Relaxed surfaces of ZnNF3H4 (P-4m2)

Miller indices refer to the conventional cell with roughly a = 4.1 Å, c = 4.1 Å. A slab's termination, or an adsorbate's site, needn't be the most stable one. Unless it was free, the lattice is the bulk crystal's, which may come from another functional.

A (110) slab (12 F, 16 H, 4 N and 4 Zn atoms), relaxed in r2SCAN+rVV10:
36
Lattice="3.9694 0 0 0 5.8593 0 0 0 25.6586" pbc="T T F"
F 0.008 4.363 7.223
H 1.157 5.369 7.775
H 2.821 5.364 7.776
H 1.992 0.983 8.102
N 1.99 5.82 8.207
F 1.995 2.716 8.379
Zn 0.008 3.051 8.599
H 1.989 5.634 9.211
F 0.047 1.501 9.832
F 3.915 4.414 10.047
H 1.487 2.334 10.728
H 2.586 3.598 10.877
F 1.979 0.061 11.296
Zn 3.966 0.104 11.339
N 1.967 2.955 11.384
H 1.273 3.495 11.911
H 2.542 2.395 12.023
F 3.893 1.529 12.809
F 0.076 4.458 12.849
H 1.428 5.325 13.635
H 2.696 0.566 13.748
N 2.002 0.025 14.274
Zn 0.003 3.034 14.319
F 1.99 2.99 14.363
H 1.383 0.668 14.782
H 2.482 5.263 14.931
F 0.054 1.485 15.612
F 3.923 4.43 15.826
H 1.98 2.704 16.448
Zn 3.962 0.121 17.059
F 1.975 5.646 17.279
N 1.979 2.89 17.452
H 1.977 3.913 17.557
H 1.148 2.434 17.882
H 2.812 2.439 17.883
F 3.961 1.433 18.435

A (110) slab (12 F, 16 H, 4 N and 4 Zn atoms), relaxed in r2SCAN+rVV10 with the first 14 atoms held:
36
Lattice="3.9694 0 0 0 5.8593 0 0 0 24.7828" pbc="T T F"
H 1.388 2.341 10.775
H 2.581 3.519 10.775
Zn 0 0 11.364
F 1.985 0 11.364
N 1.985 2.93 11.364
H 2.581 2.341 11.954
H 1.388 3.519 11.954
F 3.892 1.465 12.829
F 0.077 4.394 12.829
H 2.581 0.589 13.705
H 1.388 5.27 13.705
N 1.985 0 14.294
Zn 0 2.93 14.294
F 1.985 2.93 14.294
F 3.963 1.505 7.263
F 0.006 4.354 7.263
H 2.629 0.566 7.604
H 1.34 5.293 7.604
N 1.985 0 8.182
Zn 0 2.93 8.452
F 1.985 2.93 8.669
H 1.422 0.62 8.758
H 2.548 5.24 8.758
F 0.067 1.511 10.054
F 3.902 4.348 10.054
H 1.399 0.603 14.87
H 2.57 5.256 14.87
F 0.081 1.542 15.935
F 3.888 4.317 15.935
H 1.233 2.554 16.729
H 2.737 3.306 16.729
Zn 0 0 17.22
N 1.985 2.93 17.336
F 1.985 0 17.632
H 2.327 2.153 17.906
H 1.642 3.706 17.906

A (101) slab (12 F, 16 H, 4 N and 4 Zn atoms), relaxed in r2SCAN+rVV10 with the first 15 atoms held:
36
Lattice="4.1432 0 0 0 5.7378 0 0 0 25.3491" pbc="T T F"
N 2.072 2.623 11.269
Zn 0 5.492 11.269
F 2.072 5.546 11.325
H 2.072 1.609 11.415
H 1.239 3.036 11.7
H 2.905 3.036 11.7
F 0 3.943 12.647
F 0 1.127 12.702
H 2.072 5.558 13.128
Zn 0 2.5 14.136
N 2.072 5.369 14.136
F 2.072 2.554 14.191
H 2.072 4.355 14.281
H 1.239 0.044 14.566
H 2.905 0.044 14.566
F 4.143 1.375 7.171
H 1.232 0.385 7.706
H 2.911 0.386 7.705
H 2.072 4.664 8.076
N 2.071 5.69 8.141
F 2.071 2.904 8.448
Zn 0 2.627 8.585
H 2.071 0.176 9.136
F 0 4.201 9.714
F 0 1.25 9.968
H 2.072 2.827 10.264
F 0 3.908 15.49
F 0 1.004 15.606
H 2.072 2.796 16.277
Zn 0 5.263 16.912
F 2.072 5.57 17.071
H 2.072 1.543 17.344
N 2.072 2.573 17.274
H 1.235 3.005 17.715
H 2.908 3.005 17.715
F 0 3.971 18.283

A (100) slab (9 F, 12 H, 3 N and 3 Zn atoms), relaxed in r2SCAN+rVV10 with the first 9 atoms held:
27
Lattice="3.9694 0 0 0 4.1432 0 0 0 25.1309" pbc="T T F"
H 1.388 2.072 11.113
F 3.892 0 11.946
H 2.581 1.239 11.946
N 1.985 2.072 11.946
H 2.581 2.905 11.946
H 1.388 2.072 12.779
Zn 0 0 14.018
F 1.985 0 14.018
F 0.077 2.072 14.018
H 1.417 2.072 7.023
F 3.809 0 7.833
H 2.667 1.223 7.795
N 2.062 2.072 7.804
H 2.667 2.92 7.795
H 1.488 2.072 8.66
F 0.113 2.072 9.842
F 1.979 0 9.897
Zn 3.967 0 9.866
H 1.313 2.072 15.351
F 3.889 0 16.08
H 2.56 1.243 16.099
N 1.962 2.072 16.145
H 2.56 2.9 16.099
H 1.43 2.072 17.029
Zn 0.019 0 18.099
F 0.066 2.072 18.163
F 2.004 0 18.292

A (112) slab (21 F, 28 H, 7 N and 7 Zn atoms), relaxed in r2SCAN+rVV10:
63
Lattice="5.8593 0 0 0 7.0773 0 0 0 25.4477" pbc="T T F"
F 5.62 3.057 6.558
H 5.308 6.215 6.969
H 5.647 4.559 7.093
N 5.784 5.509 7.522
H 0.949 5.688 7.602
F 2.63 5.589 7.897
Zn 5.688 1.97 8.021
F 4.267 0.818 8.493
H 5.37 5.53 8.458
F 1.387 1.012 8.601
H 2.697 4.176 8.695
H 2.533 2.469 8.879
N 2.845 3.342 9.312
Zn 2.805 6.781 9.426
H 3.839 3.273 9.546
F 5.703 3.316 9.455
H 2.328 3.466 10.187
F 1.365 5.653 10.319
F 4.364 5.687 10.251
H 0.652 1.071 10.383
H 5.234 0.116 10.863
F 2.875 0.927 11.035
N 5.822 0.915 11.12
Zn 5.808 4.481 11.088
H 5.245 1.753 11.266
F 4.384 3.202 11.865
F 1.46 3.273 11.911
H 3.485 5.73 11.903
H 0.469 0.711 11.986
H 2.309 4.747 12.548
Zn 2.943 2.027 12.724
N 2.898 5.566 12.724
F 5.764 5.566 12.724
H 2.309 6.385 12.9
F 1.46 0.781 13.537
H 0.469 3.343 13.462
H 3.485 5.401 13.545
F 4.384 0.852 13.582
H 5.245 2.301 14.182
N 5.822 3.139 14.328
F 2.875 3.128 14.413
Zn 5.808 6.65 14.36
H 5.234 3.938 14.584
H 0.652 2.983 15.064
F 1.365 5.478 15.128
F 4.364 5.445 15.196
H 2.328 0.589 15.261
H 3.839 0.781 15.901
F 5.703 0.738 15.993
Zn 2.805 4.351 16.022
N 2.845 0.712 16.136
H 2.533 1.586 16.569
F 1.387 3.042 16.847
H 2.697 6.956 16.753
F 4.267 3.237 16.955
H 5.37 5.601 16.99
Zn 5.688 2.085 17.427
F 2.63 5.542 17.55
H 0.949 5.444 17.846
N 5.784 5.623 17.926
H 5.647 6.572 18.354
H 5.308 4.916 18.479
F 5.62 0.997 18.89
